Relaxed surfaces of Rh3Sn2Bi (P6/mmm)

Miller indices refer to the conventional cell with roughly a = 5.6 Å, c = 8.7 Å. A slab's termination, or an adsorbate's site, needn't be the most stable one. Unless it was free, the lattice is the bulk crystal's, which may come from another functional.

A (10-10) slab (6 Bi, 18 Rh and 12 Sn atoms), relaxed in r2SCAN with the first 12 atoms held:
36
Lattice="5.6796 0 0 0 8.5274 0 0 0 27.5765" pbc="T T F"
Bi 2.84 1.632 12.149
Rh 0 2.126 12.149
Rh 0 6.402 12.149
Bi 2.84 6.895 12.149
Sn 0 0 13.788
Sn 0 4.264 13.788
Rh 1.42 2.126 14.608
Rh 4.26 2.126 14.608
Rh 1.42 6.402 14.608
Rh 4.26 6.402 14.608
Sn 2.84 0 15.428
Sn 2.84 4.264 15.428
Bi 0 1.654 7.246
Bi 0 6.874 7.246
Rh 2.84 2.086 7.31
Rh 2.84 6.441 7.31
Sn 2.84 0 8.827
Sn 2.84 4.264 8.791
Rh 1.418 2.135 9.696
Rh 4.262 2.135 9.696
Rh 1.418 6.392 9.696
Rh 4.262 6.392 9.696
Sn 0 0 10.481
Sn 0 4.264 10.508
Bi 0 1.608 17.022
Bi 0 6.919 17.022
Rh 2.84 2.108 17.073
Rh 2.84 6.419 17.073
Sn 2.84 4.264 18.735
Sn 2.84 0 18.879
Rh 1.367 2.117 19.418
Rh 4.313 2.117 19.418
Rh 1.367 6.41 19.418
Rh 4.313 6.41 19.418
Sn 0 4.264 20.032
Sn 0 0 20.291

A (10-10) slab (6 Bi, 18 Rh and 12 Sn atoms), relaxed in r2SCAN with the first 16 atoms held:
36
Lattice="5.6796 0 0 0 8.5274 0 0 0 29.216" pbc="T T F"
Bi 2.84 1.632 12.149
Rh 0 2.126 12.149
Rh 0 6.402 12.149
Bi 2.84 6.895 12.149
Sn 0 0 13.788
Sn 0 4.264 13.788
Rh 1.42 2.126 14.608
Rh 4.26 2.126 14.608
Rh 1.42 6.402 14.608
Rh 4.26 6.402 14.608
Sn 2.84 0 15.428
Sn 2.84 4.264 15.428
Bi 0 1.632 17.067
Rh 2.84 2.126 17.067
Rh 2.84 6.402 17.067
Bi 0 6.895 17.067
Bi 0 6.381 7.3
Rh 2.84 6.38 7.359
Sn 2.84 0.069 8.721
Sn 2.84 4.242 8.882
Rh 1.422 6.414 9.716
Rh 4.258 6.414 9.716
Rh 1.479 2.141 9.793
Rh 4.2 2.141 9.793
Sn 0 0.035 10.385
Sn 0 4.254 10.494
Sn 2.84 4.274 18.722
Sn 2.84 8.492 18.831
Rh 1.361 6.386 19.423
Rh 4.319 6.386 19.423
Rh 1.418 2.114 19.5
Rh 4.261 2.114 19.5
Sn 0 4.285 20.334
Sn 0 8.459 20.495
Rh 0 2.147 21.857
Bi 2.84 2.146 21.916

A (10-11) slab (6 Bi, 18 Rh and 12 Sn atoms), relaxed in r2SCAN with the first 12 atoms held:
36
Lattice="5.6796 0 0 2.8398 9.8443 0 0 0 25.8219" pbc="T T F"
Sn 5.68 5.748 11.491
Rh 5.68 3.088 11.849
Rh 4.26 7.999 11.843
Rh 7.099 7.999 11.843
Bi 2.84 3.515 12.095
Sn 5.68 0.417 12.201
Sn 5.68 9.442 13.621
Bi 2.84 6.343 13.726
Rh 1.42 1.859 13.979
Rh 4.26 1.859 13.979
Rh 5.68 6.771 13.973
Sn 5.68 4.11 14.331
Sn 2.84 8.371 7.122
Rh 2.84 5.727 7.666
Rh 1.483 0.608 7.836
Rh 4.195 0.605 7.839
Sn 2.842 2.928 7.831
Bi 5.68 5.929 7.827
Sn 5.679 2.106 9.338
Bi 5.678 8.729 9.437
Rh 1.427 4.339 9.692
Rh 4.252 4.339 9.693
Rh 2.841 9.226 9.75
Sn 2.84 6.589 10.081
Sn 2.84 3.27 15.741
Rh 2.839 0.632 16.072
Rh 4.253 5.519 16.13
Rh 7.107 5.52 16.129
Bi 5.681 1.129 16.385
Sn 5.68 7.752 16.484
Bi 5.68 3.929 17.995
Sn 2.838 6.931 17.991
Rh 4.197 9.25 17.986
Rh 7.164 9.253 17.982
Rh 2.84 4.131 18.156
Sn 2.839 1.487 18.7

A (0001) slab (4 Bi, 12 Rh and 8 Sn atoms), relaxed in r2SCAN with the first 11 atoms held:
24
Lattice="5.6796 0 0 -2.8398 4.9187 0 0 0 29.377" pbc="T T F"
Rh 2.84 0 11.482
Rh -1.42 2.459 11.482
Rh 1.42 2.459 11.482
Sn 2.84 1.64 13.62
Sn 0 3.279 13.62
Rh 2.84 0 15.757
Rh -1.42 2.459 15.757
Rh 1.42 2.459 15.757
Bi 0 0 16.251
Sn 2.84 1.64 17.883
Sn 0 3.279 17.883
Rh 2.84 0 7.345
Rh -1.42 2.459 7.345
Rh 1.42 2.459 7.345
Bi 0 0 7.434
Sn 2.84 1.64 9.345
Sn 0 3.279 9.345
Bi 0 0 10.899
Bi 0 0 19.536
Rh 2.84 0 20.011
Rh -1.42 2.459 20.011
Rh 1.42 2.459 20.011
Sn 2.84 1.64 22.181
Sn 0 3.279 22.181

A (20-21) slab (10 Bi, 30 Rh and 20 Sn atoms), relaxed in r2SCAN with the first 20 atoms held:
60
Lattice="5.6796 0 0 2.8398 17.75 0 0 0 26.4704" pbc="T T F"
Bi 2.84 5.262 11.11
Sn 5.68 11.382 11.168
Sn 5.68 2.279 11.956
Bi 2.84 8.399 12.014
Rh 5.68 8.873 12.151
Rh 4.26 17.748 12.151
Rh 7.099 17.748 12.151
Sn 5.68 15.478 12.35
Sn 5.68 6.376 13.138
Rh 1.42 4.106 13.336
Rh 4.26 4.106 13.336
Rh 5.68 12.981 13.336
Sn 2.84 1.825 13.531
Bi 2.84 13.456 13.473
Sn 5.68 10.473 14.319
Bi 2.84 16.592 14.378
Rh 1.42 8.192 14.514
Rh 4.26 8.192 14.514
Rh 5.68 17.067 14.514
Sn 2.84 5.922 14.713
Sn 2.84 3.567 7.377
Sn 2.84 16.89 7.49
Rh 1.461 1.342 7.678
Rh 4.219 1.342 7.678
Sn 2.839 7.745 8.462
Rh 1.476 5.457 8.679
Rh 4.203 5.457 8.681
Rh 2.839 14.471 8.67
Sn 5.68 3.22 8.754
Bi 5.679 14.744 8.756
Bi 2.84 0.104 9.647
Sn 2.839 11.855 9.574
Rh 5.679 0.673 9.833
Sn 5.68 7.368 9.785
Rh 4.199 9.566 9.896
Rh 7.159 9.566 9.895
Sn 2.839 15.945 10.778
Rh 5.68 4.827 10.941
Rh 4.26 13.663 10.97
Rh 7.098 13.663 10.969
Sn 5.679 14.547 15.531
Rh 2.839 3.434 15.663
Rh 4.256 12.269 15.686
Rh 7.103 12.27 15.686
Bi 5.679 3.99 15.834
Sn 2.84 9.949 16.033
Sn 2.84 0.89 16.696
Bi 5.68 7.091 16.727
Rh 2.84 7.323 16.855
Rh 4.254 16.385 16.869
Rh 7.105 16.385 16.869
Sn 2.84 14.096 17.117
Rh 1.354 2.711 17.808
Rh 4.325 2.711 17.807
Sn 2.84 4.894 18.017
Rh 2.84 11.678 18.003
Bi 5.68 12.067 18.172
Sn 5.679 0.465 18.331
Bi 5.68 15.244 19.067
Rh 2.839 15.701 19.145

A (11-22) slab (10 Bi, 30 Rh and 20 Sn atoms), relaxed in r2SCAN with the first 16 atoms held:
60
Lattice="9.8373 0 0 0 10.2457 0 0 0 26.2843" pbc="T T F"
Bi 4.919 6.882 11.683
Rh 4.919 2.18 11.964
Rh 0 7.292 11.957
Bi 0 2.59 12.237
Rh 2.459 1.392 13.145
Rh 7.378 1.392 13.145
Sn 3.279 3.949 13.142
Sn 6.558 3.949 13.142
Rh 2.459 6.505 13.139
Rh 7.378 6.505 13.139
Sn 1.64 9.072 13.142
Sn 8.198 9.072 13.142
Bi 0 5.307 14.047
Rh 0 0.605 14.327
Rh 4.919 5.718 14.321
Bi 4.919 1.016 14.601
Rh 0 0.333 7.614
Bi 0 5.648 7.598
Sn 1.736 2.078 8.343
Sn 8.101 2.078 8.343
Sn 3.295 7.239 8.277
Sn 6.542 7.239 8.277
Rh 2.438 4.715 8.524
Rh 7.399 4.715 8.524
Rh 2.279 9.672 8.584
Rh 7.558 9.672 8.584
Bi 0 8.382 9.314
Rh 0 3.761 9.621
Rh 4.919 8.79 9.706
Bi 4.919 4.214 9.815
Sn 3.308 0.412 10.755
Sn 6.529 0.412 10.755
Rh 2.456 2.965 10.773
Rh 7.381 2.965 10.773
Sn 1.649 5.537 10.806
Sn 8.188 5.537 10.806
Rh 2.453 8.085 10.8
Rh 7.385 8.085 10.8
Sn 1.649 2.361 15.478
Sn 8.188 2.361 15.478
Rh 2.456 4.933 15.512
Rh 7.381 4.933 15.512
Sn 3.308 7.486 15.529
Sn 6.529 7.486 15.529
Rh 2.453 10.058 15.484
Rh 7.385 10.058 15.484
Bi 4.919 3.684 16.469
Rh 4.919 9.354 16.579
Rh 0 4.136 16.664
Bi 0 9.762 16.97
Rh 2.279 8.471 17.7
Rh 7.558 8.471 17.7
Rh 2.438 3.182 17.76
Rh 7.399 3.182 17.76
Sn 1.736 5.82 17.942
Sn 8.101 5.82 17.942
Sn 3.295 0.658 18.008
Sn 6.542 0.658 18.008
Bi 0 2.25 18.686
Rh 0 7.565 18.67

A (20-23) slab (12 Bi, 36 Rh and 24 Sn atoms), relaxed in r2SCAN with the first 32 atoms held:
72
Lattice="5.6796 0 0 2.8398 22.5523 0 0 0 26.5567" pbc="T T F"
Rh 2.84 8.056 10.95
Rh 4.26 19.333 10.95
Rh 7.099 19.333 10.95
Sn 2.84 10.746 11.109
Sn 2.84 21.486 11.729
Rh 5.68 1.623 11.887
Rh 4.26 12.899 11.887
Rh 7.099 12.899 11.887
Sn 5.68 4.303 12.038
Bi 2.84 1.996 12.21
Bi 2.84 17.35 12.486
Sn 5.68 15.043 12.658
Rh 1.42 6.447 12.81
Rh 4.26 6.447 12.81
Rh 5.68 17.723 12.81
Sn 5.68 20.413 12.968
Sn 2.84 8.6 13.588
Rh 1.42 0.014 13.747
Rh 4.26 0.014 13.747
Rh 2.84 11.29 13.747
Sn 2.84 13.97 13.898
Bi 5.68 11.663 14.07
Bi 2.84 4.465 14.346
Sn 5.68 2.158 14.518
Rh 5.68 4.838 14.669
Rh 4.26 16.114 14.669
Rh 7.099 16.114 14.669
Sn 5.68 7.528 14.828
Sn 5.68 18.267 15.448
Rh 1.42 9.681 15.607
Rh 4.26 9.681 15.607
Rh 5.68 20.957 15.607
Rh 1.421 0.028 7.533
Rh 4.258 0.028 7.534
Sn 2.84 2.182 7.973
Sn 2.839 7.698 8.217
Rh 2.84 4.992 8.286
Bi 5.679 5.191 8.481
Sn 2.84 18.376 8.806
Bi 5.679 20.61 8.761
Rh 2.84 20.993 9.154
Sn 5.68 1.16 9.305
Rh 1.349 9.603 9.31
Rh 4.33 9.604 9.31
Sn 5.68 11.861 9.787
Rh 1.435 3.292 10.027
Rh 4.245 3.292 10.027
Rh 5.679 14.563 10.124
Sn 5.679 17.192 10.1
Bi 2.84 14.814 10.355
Bi 5.679 7.623 10.585
Sn 2.84 5.43 10.816
Sn 2.84 1.031 15.74
Bi 2.84 21.39 15.972
Bi 5.679 14.199 16.202
Rh 2.84 14.45 16.433
Rh 1.435 3.169 16.53
Rh 4.245 3.169 16.53
Sn 2.84 11.821 16.457
Sn 2.839 17.153 16.77
Rh 4.19 19.409 17.247
Rh 7.17 19.41 17.246
Sn 5.68 5.301 17.252
Rh 5.679 8.02 17.403
Bi 2.84 8.403 17.796
Sn 5.68 10.637 17.751
Bi 5.68 1.269 18.076
Rh 2.84 1.469 18.27
Sn 5.68 21.316 18.34
Sn 2.84 4.279 18.583
Rh 1.421 6.433 19.023
Rh 4.258 6.433 19.023
